Relaxed structures from a DFT study of an N vacancy near the interface of Al2O3 on GaN(0001)

They can include metastable forms and reference structures, such as a clean host or a free molecule. Learned potentials proposed many of the starting structures, and made any amorphous part.

A periodic cell (Al52Ga75H4N74O79, net moment 1 μB), relaxed in r2SCAN:
284
Lattice="11.4785 0 0 -0.4415 11.47 0 -0.3313 -0.3754 23.6772" pbc="T T T"
N 7.858 5.494 0.036
N 0.793 10.084 0.036
N 8.735 2.451 0.108
N 2.524 4.001 0.078
N 10.95 4.781 0.118
N 6.536 0.166 0.234
N 0.333 1.681 0.185
N 4.748 6.262 0.164
N 1.682 7.058 0.249
N 6.961 8.551 0.152
N 3.904 9.361 0.189
N 10.042 7.83 0.292
N 9.152 10.885 0.285
Ga 5.158 1.48 0.672
Ga 2.155 2.188 0.695
Ga 7.352 3.735 0.673
Ga 4.312 4.465 0.747
Ga 2.543 10.622 0.745
Ga 10.471 3.002 0.761
Ga 1.22 5.237 0.796
Ga 9.572 6 0.799
Ga 6.553 6.746 0.773
Ga 3.48 7.568 0.815
Ga 0.34 8.353 0.831
Ga 5.666 9.822 0.831
Ga 10.964 11.331 0.798
Ga 8.296 0.727 0.852
Ga 8.681 9.079 0.888
N 5.181 1.435 2.663
N 2.107 2.189 2.664
N 10.495 2.959 2.712
N 7.391 3.723 2.673
N 4.306 4.485 2.708
N 1.22 5.253 2.738
N 9.602 6.01 2.748
N 6.523 6.782 2.733
N 2.537 10.612 2.71
N 10.949 11.364 2.741
N 8.282 0.682 2.779
N 3.432 7.555 2.752
N 0.349 8.323 2.766
N 8.717 9.083 2.811
N 5.643 9.846 2.768
Ga 3.428 0.927 3.34
Ga 5.636 3.209 3.333
Ga 2.548 3.963 3.344
Ga 6.501 0.177 3.371
Ga 0.348 1.688 3.353
Ga 8.719 2.476 3.368
Ga 10.927 4.738 3.371
Ga 7.831 5.493 3.363
Ga 4.756 6.267 3.36
Ga 1.667 7.035 3.384
Ga 10.054 7.795 3.39
Ga 6.952 8.56 3.414
Ga 3.864 9.346 3.377
Ga 0.792 10.102 3.404
Ga 9.174 10.875 3.401
N 6.508 0.167 5.321
N 3.42 0.92 5.3
N 0.34 1.677 5.311
N 8.726 2.455 5.324
N 5.636 3.215 5.294
N 2.542 3.959 5.297
N 10.915 4.729 5.319
N 7.833 5.51 5.316
N 4.745 6.283 5.316
N 1.653 7.021 5.331
N 10.058 7.795 5.342
N 3.858 9.336 5.332
N 6.961 8.575 5.358
N 0.78 10.087 5.35
N 9.177 10.866 5.35
Ga 4.307 4.491 5.926
Ga 1.208 5.223 5.93
Ga 8.279 0.666 5.964
Ga 5.18 1.438 5.95
Ga 2.098 2.184 5.965
Ga 10.496 2.943 5.97
Ga 7.398 3.728 5.955
Ga 9.598 6.014 5.965
Ga 6.513 6.784 5.965
Ga 3.411 7.548 5.962
Ga 0.342 8.299 5.988
Ga 8.742 9.076 5.985
Ga 5.625 9.854 5.969
Ga 2.541 10.616 5.977
Ga 10.944 11.37 5.992
N -0.076 -0.118 7.947
N 8.283 0.65 7.917
N 5.17 1.447 7.897
N 2.09 2.177 7.925
N 10.499 2.919 7.928
N 7.405 3.734 7.905
N 4.302 4.511 7.871
N 1.18 5.173 7.873
N 9.591 6.016 7.916
N 6.51 6.806 7.913
N 3.375 7.551 7.926
N 8.768 9.07 7.939
N 5.619 9.863 7.918
N 2.533 10.618 7.924
N 0.356 8.279 7.953
Ga 8.721 2.436 8.542
Ga 5.624 3.235 8.507
Ga 2.561 3.957 8.52
Ga 4.732 6.303 8.522
Ga 6.975 8.606 8.529
Ga 6.5 0.192 8.559
Ga 3.418 0.924 8.582
Ga 0.342 1.652 8.622
Ga 10.874 4.718 8.552
Ga 7.825 5.527 8.565
Ga 1.625 6.935 8.555
Ga 10.078 7.771 8.61
Ga 3.846 9.344 8.555
Ga 0.795 10.063 8.609
Ga 9.191 10.866 8.581
N 5.619 3.285 10.433
N 6.484 0.262 10.506
N 3.394 0.965 10.538
N 8.731 2.458 10.479
N 2.578 4.019 10.479
N 10.848 4.744 10.521
N 7.791 5.56 10.528
N 4.69 6.382 10.45
N 7.01 8.668 10.461
N 3.858 9.408 10.492
N 9.223 10.886 10.527
N 0.344 1.639 10.62
N 10.161 7.754 10.57
N 0.823 10.033 10.568
Ga 1.205 5.343 10.867
Ga 10.474 2.936 11.13
Ga 7.388 3.735 11.051
Ga 4.351 4.587 11.072
Ga 6.47 6.888 11.09
Ga 8.814 9.102 11.1
Ga 5.652 9.931 11.069
Ga 8.281 0.673 11.178
Ga 5.145 1.544 11.168
Ga 2.109 2.258 11.19
Ga 3.381 7.675 11.2
Ga 2.546 10.654 11.209
Ga 9.537 6.03 11.272
Ga 0.486 8.241 11.317
Ga -0.505 11.273 11.295
H 8.32 0.614 12.711
O 1.084 5.114 12.738
O 4.802 1.95 12.945
O 7.325 3.38 12.874
O 4.789 4.792 12.911
O 6.6 7.393 12.854
O 3.937 7.533 12.947
O 9.085 8.98 12.932
O 5.366 10.01 12.885
O 1.85 2.524 13.028
O 10.404 3.03 13.064
O 9.046 6.14 13.134
O -0.229 10.723 13.091
O 2.576 10.858 13.098
O 0.225 7.888 13.218
Al 5.615 3.322 13.74
Al 0.518 3.656 13.749
Al 8.162 7.681 13.671
Al 5.333 8.402 13.833
Al 8.743 2.917 13.875
Al 4.064 6.069 13.938
Al 0.863 6.4 13.921
Al 4.192 10.905 13.932
Al 10.58 9.227 14.077
Al 1.148 11.168 14.311
Al 2.839 2.441 14.522
O 8.657 1.346 14.745
O 2.446 6.185 14.746
O -0.265 5.24 14.794
Al 9.356 5.743 14.911
O 6.981 8.63 14.868
O 5.534 0.492 15.012
O 4.125 3.628 14.993
O 4.279 9.442 14.983
O 5.1 6.853 15.103
O 9.648 7.633 15.106
O 0.419 0.816 15.155
O 3.034 0.788 15.223
O 6.652 2.994 15.229
O 8.989 4.026 15.179
O 0.727 9.665 15.245
O 9.454 10.263 15.224
O 1.351 3.187 15.341
Al 10.151 0.522 15.361
Al 7.027 1.19 15.59
O 7.548 5.952 15.666
Al 7.975 9.652 15.954
Al 6.521 7.327 16.148
Al 7.472 4.231 16.288
Al 4.496 0.861 16.496
Al 2.443 6.504 16.494
Al 0.632 1.995 16.621
Al -0.126 5.063 16.605
O 7.257 11.105 16.557
Al 4.357 3.981 16.724
Al 4.085 9.175 16.669
O 10.332 1.456 16.836
O 2.602 8.229 16.837
O 9.761 5.823 16.949
O 0.765 6.507 16.87
Al 0.991 9.111 16.889
Al 9.635 7.608 17.019
O 7.987 8.282 17.095
O 6.15 1.454 17.208
O 3.819 2.389 17.278
O 5.932 4.537 17.373
O 3.237 5.228 17.414
O 5.344 8.079 17.364
O 10.781 8.902 17.434
O 0.007 3.567 17.507
O 3.976 10.773 17.461
O 8.512 3.826 17.77
Al 9.561 2.461 18.027
Al 7.144 0.377 18.078
O 1.514 1.399 18.104
O 1.561 9.862 18.477
Al 9.071 5.362 18.691
O 8.495 1.191 18.76
Al 3.303 2.33 18.965
O 9.702 7.218 18.996
Al 5.072 7.686 19.072
Al 10.274 9.312 19.11
Al 1.533 -0.011 19.2
Al 5.896 4.645 19.202
O 2.137 3.684 19.347
O 5.907 10.801 19.252
O -0.629 11.028 19.301
Al 0.314 3.474 19.382
Al 2.928 5.329 19.37
O 4.649 6.019 19.425
O 3.746 8.821 19.426
O 8.683 10.125 19.358
Al 4.09 10.663 19.361
O 10.567 2.201 19.5
O 10.708 4.96 19.46
O 1.671 6.649 19.454
O 3.392 0.613 19.6
Al 9.864 0.506 19.68
O 4.809 3.276 19.67
O 7.542 5.211 19.704
Al 1.942 8.453 19.652
Al -0.196 6.67 19.819
O 6.501 8.098 19.943
Al 7.113 9.693 19.868
O 0.111 8.509 20.079
O 1.577 -0.277 21.136
O 6.729 2.082 21.339
O 0.537 3.622 21.31
O 3.042 5.14 21.301
O 3.976 10.626 21.325
O 9.324 0.63 21.413
O 5.806 4.773 21.527
O 2.037 8.653 21.472
O 3.404 2.288 21.553
Al 5.238 2.939 21.551
O 8.959 3.854 21.579
Al 7.603 5.132 21.647
O 10.785 6.322 21.56
O 7.238 9.763 21.639
Al 3.161 0.46 21.677
O 8.021 6.922 21.727
O 4.828 7.645 21.743
O 10.024 9.264 21.743
Al 0.473 9.594 21.765
Al 8.343 2.131 21.897
Al 2.234 3.645 21.866
Al 10.606 4.518 21.909
Al 6.631 8.071 21.89
Al 4.477 5.897 21.979
Al 3.663 9.007 22.011
Al 9.628 7.527 22.144
Al 8.763 10.479 22.145
H -0.02 1.28 22.841
H 6.241 -0.241 22.89
H 1.346 6.71 22.906
N 3.091 0.506 23.65
N 5.259 2.861 23.646

A periodic cell (Al52Ga75H4N74O79, charge +1), relaxed in r2SCAN:
284
Lattice="11.4785 0 0 -0.4415 11.47 0 -0.3313 -0.3754 23.6772" pbc="T T T"
N 7.862 5.497 0.041
N 0.796 10.087 0.04
N 8.74 2.457 0.112
N 2.526 4.005 0.08
N 10.954 4.785 0.128
N 6.54 0.172 0.234
N 0.337 1.687 0.192
N 4.75 6.264 0.173
N 6.964 8.554 0.154
N 3.906 9.364 0.192
N 1.685 7.061 0.257
N 10.046 7.832 0.296
N 9.157 10.89 0.287
Ga 5.161 1.484 0.67
Ga 2.16 2.193 0.697
Ga 7.355 3.737 0.672
Ga 4.314 4.466 0.747
Ga 2.546 10.627 0.743
Ga 10.475 3.006 0.767
Ga 1.225 5.241 0.8
Ga 9.575 6.003 0.801
Ga 6.558 6.75 0.771
Ga 3.483 7.572 0.818
Ga 0.343 8.357 0.833
Ga 5.671 9.828 0.826
Ga 10.968 11.337 0.797
Ga 8.301 0.732 0.85
Ga 8.684 9.085 0.885
N 5.186 1.44 2.666
N 2.112 2.199 2.673
N 10.502 2.968 2.722
N 7.397 3.727 2.677
N 4.309 4.487 2.715
N 1.228 5.261 2.748
N 6.532 6.786 2.735
N 2.541 10.621 2.712
N 10.954 11.373 2.743
N 8.289 0.69 2.78
N 9.611 6.013 2.755
N 3.438 7.561 2.761
N 0.354 8.329 2.773
N 8.723 9.09 2.811
N 5.65 9.854 2.765
Ga 3.434 0.935 3.338
Ga 5.642 3.212 3.328
Ga 6.509 0.184 3.365
Ga 0.354 1.695 3.356
Ga 8.726 2.482 3.368
Ga 2.551 3.97 3.35
Ga 10.938 4.745 3.377
Ga 7.839 5.495 3.358
Ga 4.766 6.269 3.35
Ga 1.673 7.041 3.385
Ga 10.056 7.8 3.383
Ga 6.956 8.567 3.404
Ga 3.871 9.358 3.366
Ga 0.797 10.113 3.397
Ga 9.18 10.883 3.397
N 6.518 0.176 5.32
N 3.424 0.93 5.304
N 0.348 1.687 5.32
N 8.739 2.463 5.329
N 5.644 3.218 5.295
N 2.543 3.973 5.317
N 10.937 4.74 5.338
N 7.847 5.51 5.315
N 4.761 6.283 5.313
N 10.059 7.801 5.342
N 3.868 9.353 5.326
N 0.784 10.102 5.349
N 1.664 7.035 5.351
N 6.966 8.582 5.352
N 9.185 10.876 5.35
Ga 5.187 1.442 5.945
Ga 4.318 4.49 5.919
Ga 1.22 5.238 5.949
Ga 6.533 6.789 5.948
Ga 3.443 7.563 5.923
Ga 11.389 -0.088 5.99
Ga 8.288 0.676 5.961
Ga 2.104 2.192 5.97
Ga 10.506 2.953 5.976
Ga 7.406 3.73 5.95
Ga 9.607 6.016 5.96
Ga 0.335 8.321 5.96
Ga 8.743 9.088 5.972
Ga 5.637 9.867 5.958
Ga 2.545 10.627 5.97
N 8.292 0.66 7.919
N 5.174 1.443 7.896
N 2.096 2.195 7.938
N 10.519 2.943 7.942
N 7.414 3.731 7.905
N 4.313 4.505 7.868
N 1.21 5.236 7.949
N 9.604 6.013 7.916
N 6.538 6.808 7.899
N 3.429 7.566 7.905
N 0.343 8.302 7.946
N 8.767 9.081 7.929
N 5.629 9.873 7.912
N 2.531 10.622 7.926
N -0.071 -0.108 7.953
Ga 1.672 7.027 8.402
Ga 8.737 2.443 8.542
Ga 5.635 3.224 8.503
Ga 2.579 3.967 8.539
Ga 4.774 6.284 8.482
Ga 6.977 8.611 8.515
Ga 3.863 9.366 8.535
Ga 6.51 0.199 8.557
Ga 3.424 0.929 8.582
Ga 0.348 1.66 8.627
Ga 10.889 4.736 8.578
Ga 7.838 5.519 8.555
Ga 10.055 7.775 8.585
Ga 0.794 10.079 8.611
Ga 9.194 10.873 8.578
N 5.626 3.251 10.431
N 4.762 6.32 10.409
N 6.48 0.247 10.508
N 3.39 0.933 10.54
N 8.749 2.454 10.482
N 2.586 4.021 10.498
N 7.806 5.531 10.521
N 10.084 7.738 10.542
N 6.989 8.662 10.45
N 3.834 9.366 10.48
N 9.221 10.88 10.526
N 0.349 1.624 10.624
N 10.888 4.761 10.551
N 0.813 9.978 10.579
Ga 1.23 5.31 10.987
Ga 10.488 2.929 11.147
Ga 7.391 3.712 11.051
Ga 4.375 4.55 11.076
Ga 6.513 6.868 11.079
Ga 3.526 7.597 11.111
Ga 8.773 9.111 11.1
Ga 5.64 9.923 11.074
Ga 8.282 0.669 11.181
Ga 5.14 1.521 11.179
Ga 2.114 2.234 11.197
Ga 2.534 10.621 11.217
Ga 9.527 6.01 11.286
Ga 0.323 8.229 11.288
Ga -0.513 11.262 11.306
H 8.311 0.6 12.713
O 1.118 5.065 12.815
O 6.575 7.394 12.837
O 7.321 3.361 12.871
O 4.794 4.789 12.904
O 3.862 7.499 12.899
O 9.08 8.955 12.921
O 5.312 9.998 12.878
O 4.768 1.956 12.951
O 1.845 2.481 13.026
O 10.408 3.019 13.074
O 9.035 6.134 13.135
O -0.245 10.697 13.09
O 2.55 10.827 13.088
O 0.247 7.848 13.158
Al 5.615 3.316 13.748
Al 8.137 7.672 13.672
Al 0.525 3.61 13.787
Al 5.295 8.396 13.828
Al 8.737 2.91 13.885
Al 4.04 6.05 13.932
Al 0.859 6.383 13.958
Al 4.151 10.914 13.957
Al 10.56 9.207 14.096
Al 1.133 11.13 14.312
Al 2.871 2.402 14.499
O 8.664 1.338 14.744
O -0.269 5.226 14.821
O 2.444 6.19 14.769
Al 9.351 5.742 14.92
O 6.968 8.634 14.853
O 5.553 0.48 15.008
O 4.128 3.626 14.985
O 4.249 9.433 14.982
O 5.089 6.871 15.059
O 9.662 7.636 15.096
O 3.073 0.737 15.189
O 0.431 0.779 15.177
O 6.658 2.986 15.224
O 8.98 4.027 15.178
O 0.705 9.61 15.227
O 9.44 10.258 15.216
O 1.384 3.14 15.339
Al 10.154 0.515 15.374
Al 7.038 1.183 15.594
O 7.535 5.956 15.64
Al 7.961 9.652 15.948
Al 6.508 7.328 16.134
Al 7.464 4.234 16.285
Al 4.517 0.851 16.502
Al 2.434 6.508 16.514
Al 0.643 1.995 16.631
Al -0.141 5.092 16.636
O 7.263 11.107 16.565
Al 4.343 3.975 16.723
Al 4.079 9.175 16.676
O 10.337 1.479 16.83
O 2.603 8.228 16.846
O 9.738 5.833 16.945
O 0.742 6.557 16.854
Al 0.973 9.076 16.889
Al 9.623 7.618 17.032
O 7.971 8.276 17.078
O 6.158 1.455 17.208
O 3.817 2.375 17.266
O 5.923 4.541 17.36
O 3.221 5.219 17.414
O 5.334 8.063 17.353
O 10.758 8.921 17.434
O 0.039 3.584 17.501
O 3.987 10.77 17.465
O 8.508 3.832 17.766
Al 9.55 2.464 18.029
Al 7.146 0.377 18.086
O 1.524 1.399 18.11
O 1.552 9.854 18.468
Al 9.06 5.368 18.697
O 8.498 1.195 18.762
Al 3.294 2.322 18.957
O 9.694 7.222 18.993
Al 5.073 7.685 19.069
Al 10.274 9.326 19.117
Al 1.538 -0.018 19.201
Al 5.89 4.644 19.195
O 5.909 10.805 19.259
O -0.627 11.038 19.306
Al 0.315 3.484 19.382
O 2.139 3.681 19.356
O 10.709 4.97 19.439
Al 2.927 5.326 19.38
O 4.646 6.017 19.418
O 1.668 6.648 19.445
O 3.747 8.822 19.423
O 8.683 10.132 19.36
Al 4.096 10.662 19.37
O 10.568 2.212 19.492
O 3.395 0.609 19.601
Al 9.867 0.516 19.686
O 4.807 3.274 19.661
O 7.534 5.211 19.703
Al 1.942 8.452 19.65
Al -0.201 6.674 19.82
O 6.501 8.102 19.941
Al 7.115 9.695 19.873
O 0.109 8.509 20.078
O 1.582 -0.28 21.137
O 6.731 2.087 21.341
O 0.534 3.632 21.311
O 3.041 5.145 21.305
O 3.978 10.625 21.33
O 9.328 0.637 21.417
Al 5.238 2.941 21.548
O 5.803 4.773 21.531
O 2.038 8.649 21.472
O 3.407 2.29 21.556
O 8.962 3.86 21.581
Al 7.601 5.133 21.647
O 10.781 6.32 21.559
O 7.242 9.763 21.643
Al 3.164 0.461 21.678
O 8.021 6.922 21.728
O 4.829 7.644 21.745
O 10.027 9.266 21.745
Al 0.476 9.594 21.767
Al 8.345 2.136 21.9
Al 2.234 3.646 21.864
Al 10.606 4.521 21.922
Al 6.632 8.072 21.89
Al 4.477 5.898 21.986
Al 3.663 9.005 22.013
Al 9.627 7.529 22.146
Al 8.766 10.483 22.145
H -0.017 1.29 22.847
H 6.246 -0.234 22.89
H 1.352 6.713 22.913
N 3.093 0.511 23.654
N 5.262 2.864 23.651

A periodic cell (Al52Ga75H4N74O79, charge +2, net moment 1 μB), relaxed in r2SCAN:
284
Lattice="11.4785 0 0 -0.4415 11.47 0 -0.3313 -0.3754 23.6772" pbc="T T T"
N 7.856 5.497 0.041
N 0.793 10.087 0.044
N 8.735 2.458 0.114
N 2.522 4.006 0.078
N 10.95 4.785 0.133
N 6.536 0.172 0.233
N 0.333 1.687 0.191
N 4.746 6.265 0.175
N 6.96 8.554 0.154
N 3.901 9.363 0.194
N 1.68 7.061 0.26
N 10.041 7.833 0.299
N 9.153 10.892 0.288
Ga 5.157 1.484 0.666
Ga 2.155 2.194 0.692
Ga 7.35 3.738 0.67
Ga 4.31 4.465 0.743
Ga 2.543 10.628 0.739
Ga 8.296 0.733 0.848
Ga 10.47 3.005 0.766
Ga 1.222 5.241 0.799
Ga 9.569 6.004 0.799
Ga 6.554 6.751 0.768
Ga 3.478 7.572 0.818
Ga 0.339 8.357 0.833
Ga 5.667 9.829 0.822
Ga 10.963 11.338 0.795
Ga 8.68 9.087 0.882
N 5.182 1.44 2.664
N 2.107 2.198 2.671
N 10.497 2.968 2.723
N 7.393 3.728 2.678
N 4.305 4.487 2.713
N 6.529 6.787 2.735
N 2.537 10.622 2.711
N 10.949 11.374 2.743
N 8.284 0.691 2.78
N 1.224 5.261 2.752
N 9.606 6.014 2.755
N 3.434 7.561 2.765
N 0.35 8.329 2.778
N 8.718 9.092 2.81
N 5.646 9.855 2.764
Ga 3.43 0.936 3.331
Ga 0.35 1.696 3.35
Ga 5.639 3.211 3.323
Ga 2.549 3.968 3.341
Ga 4.765 6.267 3.341
Ga 6.505 0.185 3.359
Ga 8.721 2.482 3.363
Ga 10.931 4.745 3.369
Ga 7.835 5.495 3.354
Ga 1.669 7.042 3.382
Ga 10.047 7.801 3.375
Ga 6.952 8.568 3.399
Ga 3.869 9.362 3.356
Ga 0.792 10.117 3.388
Ga 9.174 10.884 3.392
N 6.514 0.179 5.318
N 3.421 0.93 5.302
N 0.342 1.688 5.319
N 8.733 2.464 5.329
N 5.641 3.218 5.294
N 2.543 3.969 5.315
N 10.928 4.74 5.337
N 7.844 5.511 5.317
N 4.763 6.28 5.309
N 10.048 7.803 5.339
N 3.866 9.359 5.322
N 0.779 10.108 5.345
N 1.66 7.036 5.364
N 6.961 8.584 5.353
N 9.179 10.876 5.35
Ga 5.183 1.443 5.938
Ga 7.402 3.731 5.945
Ga 4.318 4.489 5.91
Ga 1.213 5.225 5.923
Ga 6.533 6.791 5.941
Ga 3.455 7.568 5.896
Ga 0.319 8.333 5.935
Ga 5.636 9.871 5.949
Ga 11.381 -0.085 5.983
Ga 8.282 0.677 5.955
Ga 2.1 2.188 5.961
Ga 10.498 2.951 5.966
Ga 9.601 6.019 5.955
Ga 8.736 9.091 5.969
Ga 2.541 10.628 5.96
N 8.286 0.662 7.918
N 5.168 1.445 7.894
N 2.091 2.192 7.935
N 10.513 2.944 7.939
N 7.41 3.734 7.906
N 4.312 4.506 7.866
N 1.204 5.227 7.95
N 9.602 6.021 7.92
N 6.537 6.81 7.9
N 3.439 7.57 7.894
N 0.331 8.309 7.939
N 8.761 9.083 7.933
N 5.626 9.878 7.909
N 2.524 10.62 7.922
N -0.079 -0.107 7.952
Ga 1.671 7.03 8.254
Ga 8.73 2.443 8.534
Ga 5.633 3.223 8.498
Ga 2.582 3.961 8.518
Ga 4.776 6.282 8.47
Ga 6.97 8.615 8.51
Ga 3.861 9.373 8.518
Ga 6.505 0.203 8.552
Ga 3.421 0.926 8.571
Ga 0.34 1.662 8.614
Ga 10.878 4.736 8.562
Ga 7.836 5.52 8.551
Ga 10.049 7.781 8.587
Ga 0.787 10.081 8.597
Ga 9.185 10.876 8.574
N 5.621 3.25 10.43
N 4.778 6.31 10.404
N 6.473 0.262 10.51
N 3.391 0.919 10.534
N 8.736 2.452 10.477
N 2.604 3.99 10.487
N 10.858 4.75 10.547
N 7.813 5.528 10.523
N 6.966 8.666 10.452
N 3.834 9.384 10.468
N 9.208 10.884 10.529
N 0.338 1.632 10.62
N 10.06 7.748 10.554
N 0.802 10 10.572
Ga 7.384 3.71 11.05
Ga 1.184 5.115 11.014
Ga 4.382 4.545 11.084
Ga 6.539 6.862 11.088
Ga 3.684 7.648 11.14
Ga 8.728 9.127 11.113
Ga 5.644 9.951 11.088
Ga 8.27 0.676 11.186
Ga 5.129 1.527 11.186
Ga 2.116 2.195 11.196
Ga 10.46 2.909 11.16
Ga 2.529 10.619 11.223
Ga -0.095 -0.176 11.306
Ga 9.521 6.014 11.307
Ga 0.143 8.418 11.415
H 8.306 0.594 12.718
O 1.118 5.04 12.83
O 6.574 7.398 12.843
O 7.31 3.347 12.865
O 4.806 4.799 12.901
O 3.865 7.509 12.922
O 9.081 8.941 12.926
O 5.289 10.007 12.885
O 4.72 1.98 12.956
O 1.837 2.462 13.01
O 10.399 3.01 13.08
O 9.04 6.129 13.148
O -0.247 10.636 13.068
O 2.533 10.802 13.084
O 0.248 7.823 13.173
Al 8.134 7.663 13.695
Al 5.614 3.319 13.757
Al 0.522 3.577 13.812
Al 8.72 2.91 13.898
Al 4.057 6.046 13.945
Al 5.304 8.415 13.857
Al 0.866 6.362 13.977
Al 4.122 10.927 13.986
Al 10.532 9.198 14.16
Al 1.124 11.1 14.317
Al 2.906 2.376 14.459
O 8.662 1.334 14.746
O -0.257 5.208 14.836
O 2.458 6.178 14.763
Al 9.36 5.739 14.943
O 6.965 8.64 14.86
O 5.56 0.496 15.005
O 4.136 3.627 14.979
O 4.255 9.445 14.999
O 5.093 6.877 15.07
O 9.656 7.646 15.102
O 3.096 0.701 15.159
O 0.428 0.762 15.161
O 6.67 2.988 15.219
O 8.976 4.03 15.181
O 0.681 9.581 15.231
O 9.424 10.269 15.23
O 1.419 3.105 15.324
Al 10.152 0.525 15.385
Al 7.042 1.186 15.604
O 7.539 5.966 15.64
Al 7.948 9.659 15.966
Al 6.507 7.33 16.154
Al 7.459 4.239 16.288
Al 4.528 0.854 16.512
Al 2.454 6.521 16.506
Al 0.663 2.006 16.631
O 7.255 11.114 16.576
Al 4.333 3.974 16.723
Al -0.121 5.129 16.657
Al 4.086 9.188 16.696
O 10.35 1.52 16.815
O 0.743 6.631 16.796
O 2.622 8.232 16.84
O 9.746 5.84 16.938
Al 0.958 9.011 16.891
Al 9.604 7.619 17.062
O 7.957 8.277 17.086
O 6.162 1.468 17.213
O 3.812 2.371 17.259
O 5.915 4.544 17.354
O 3.203 5.215 17.407
O 5.335 8.068 17.364
O 10.735 8.926 17.439
O 0.099 3.615 17.492
O 3.995 10.782 17.478
O 8.509 3.841 17.763
Al 9.538 2.466 18.029
Al 7.139 0.385 18.1
O 1.533 1.392 18.101
O 1.538 9.833 18.458
Al 9.056 5.366 18.707
O 8.502 1.196 18.758
Al 3.294 2.318 18.957
O 9.679 7.21 18.991
Al 5.069 7.686 19.081
Al 10.28 9.348 19.122
Al 1.545 -0.027 19.189
Al 5.884 4.643 19.195
O 5.911 10.809 19.271
O -0.625 11.053 19.301
Al 0.321 3.493 19.378
O 2.146 3.677 19.366
O 10.713 4.975 19.423
Al 2.921 5.327 19.384
O 4.639 6.016 19.41
O 1.655 6.646 19.427
O 3.742 8.825 19.426
O 8.685 10.138 19.365
Al 4.1 10.664 19.387
O 10.57 2.225 19.476
O 3.392 0.604 19.603
Al 9.872 0.528 19.691
O 4.807 3.269 19.655
O 7.527 5.208 19.703
Al 1.936 8.45 19.653
Al -0.212 6.676 19.828
O 6.5 8.104 19.944
Al 7.118 9.696 19.878
O 0.099 8.507 20.079
O 1.582 -0.29 21.134
O 6.729 2.086 21.339
O 0.529 3.637 21.307
O 3.034 5.152 21.305
O 3.974 10.623 21.336
O 9.331 0.644 21.418
Al 5.235 2.938 21.546
O 5.796 4.772 21.529
O 2.032 8.639 21.473
O 3.404 2.29 21.556
O 8.959 3.861 21.58
Al 7.595 5.133 21.648
O 10.771 6.317 21.56
O 7.242 9.764 21.647
Al 3.158 0.461 21.678
O 8.016 6.921 21.73
O 4.826 7.643 21.742
O 10.026 9.268 21.749
Al 0.473 9.592 21.772
Al 8.341 2.138 21.902
Al 2.231 3.647 21.859
Al 10.602 4.518 21.93
Al 6.629 8.073 21.891
Al 4.473 5.898 21.989
Al 3.657 9.001 22.014
Al 9.621 7.53 22.148
Al 8.765 10.487 22.145
H -0.023 1.29 22.847
H 6.243 -0.233 22.889
H 1.348 6.713 22.917
N 3.088 0.511 23.653
N 5.259 2.864 23.651
